Relaxed structures: R-3c AlF3(01-12) on Pbca HfO2(001)

2 cells of AlF3(01-12) on 1 of HfO2(001), with [01-1-1] along [100]; the film is strained by +3.9% and +0.8% in the plane and +0.4% along its normal. The learned potential PET-MAD placed the film on the substrate, for up to three pairs of terminations. DFT then relaxed up to 6 Å on each side of the interface, with the rest of the substrate held and the rest of the film rigid, and the same atoms of each slab alone.

The strained slab of R-3c AlF3(01-12) alone (24 Al and 72 F atoms), relaxed in r2SCAN+rVV10:
96
Lattice="5.037 0 0 0 9.9676 0 0 0 34.56" pbc="T T F"
F 1.96 2.85 6.785
F 1.958 7.82 6.791
F 3.417 1.248 8.238
F 3.421 6.235 8.238
F 0.859 0.997 8.267
F 0.852 5.993 8.259
Al 2.011 2.445 8.399
Al 2.013 7.43 8.408
Al 4.54 4.97 8.736
Al 4.539 9.956 8.74
F 0.58 3.573 8.809
F 3.206 3.821 8.784
F 0.585 8.563 8.81
F 3.199 8.815 8.794
F 2.056 2.103 10.256
F 2.052 7.064 10.262
F 4.564 0.444 10.41
F 4.565 5.428 10.405
F 3.528 3.562 11.786
F 1.008 3.892 11.78
F 3.529 8.545 11.787
F 1.006 8.871 11.781
Al 2.106 2.474 12.036
Al 2.107 7.457 12.037
Al 4.626 4.965 12.12
Al 4.626 9.949 12.122
F 3.198 1.065 12.382
F 0.693 1.394 12.374
F 3.198 6.047 12.381
F 0.693 6.377 12.371
F 2.148 2.893 13.826
F 4.695 4.516 13.827
F 2.148 7.877 13.826
F 4.695 9.5 13.827
F 3.723 1.413 15.249
F 3.723 6.397 15.249
F 1.209 1.006 15.269
F 1.209 5.99 15.269
Al 2.268 2.458 15.561
Al 4.786 4.952 15.561
Al 2.268 7.442 15.561
Al 4.786 9.935 15.561
F 0.814 3.507 15.871
F 3.333 3.907 15.86
F 0.814 8.491 15.871
F 3.333 8.891 15.86
F 4.865 0.401 17.296
F 2.376 2.024 17.297
F 4.865 5.385 17.296
F 2.376 7.008 17.297
F 3.927 3.498 18.739
F 1.403 3.905 18.72
F 3.927 8.482 18.739
F 1.403 8.889 18.72
Al 2.467 2.46 19.031
Al 4.986 4.95 19.032
Al 2.467 7.444 19.031
Al 4.986 9.934 19.032
F 3.532 1.015 19.342
F 1.013 1.415 19.33
F 3.532 5.999 19.342
F 1.013 6.399 19.33
F 2.546 2.893 20.767
F 0.056 4.516 20.768
F 2.546 7.877 20.767
F 0.056 9.5 20.768
F 1.608 1.006 22.209
F 4.121 1.413 22.19
F 1.608 5.99 22.209
F 4.121 6.397 22.19
Al 2.663 2.462 22.468
Al 0.148 4.956 22.547
Al 2.663 7.446 22.468
Al 0.148 9.94 22.547
F 1.22 3.512 22.82
F 3.733 3.893 22.806
F 1.22 8.495 22.82
F 3.733 8.876 22.806
F 2.74 1.999 24.181
F 2.74 6.982 24.181
F 0.198 0.355 24.325
F 0.198 5.339 24.325
Al 2.761 2.463 25.849
F 4.111 3.6 25.808
F 1.686 3.866 25.775
Al 2.761 7.447 25.849
F 4.111 8.584 25.808
F 1.686 8.85 25.775
Al 0.252 0.006 26.195
Al 0.252 4.99 26.195
F 1.401 1.454 26.328
F 1.401 6.438 26.328
F 3.87 1.189 26.358
F 3.87 6.173 26.358
F 0.314 4.598 27.813
F 0.314 9.582 27.813
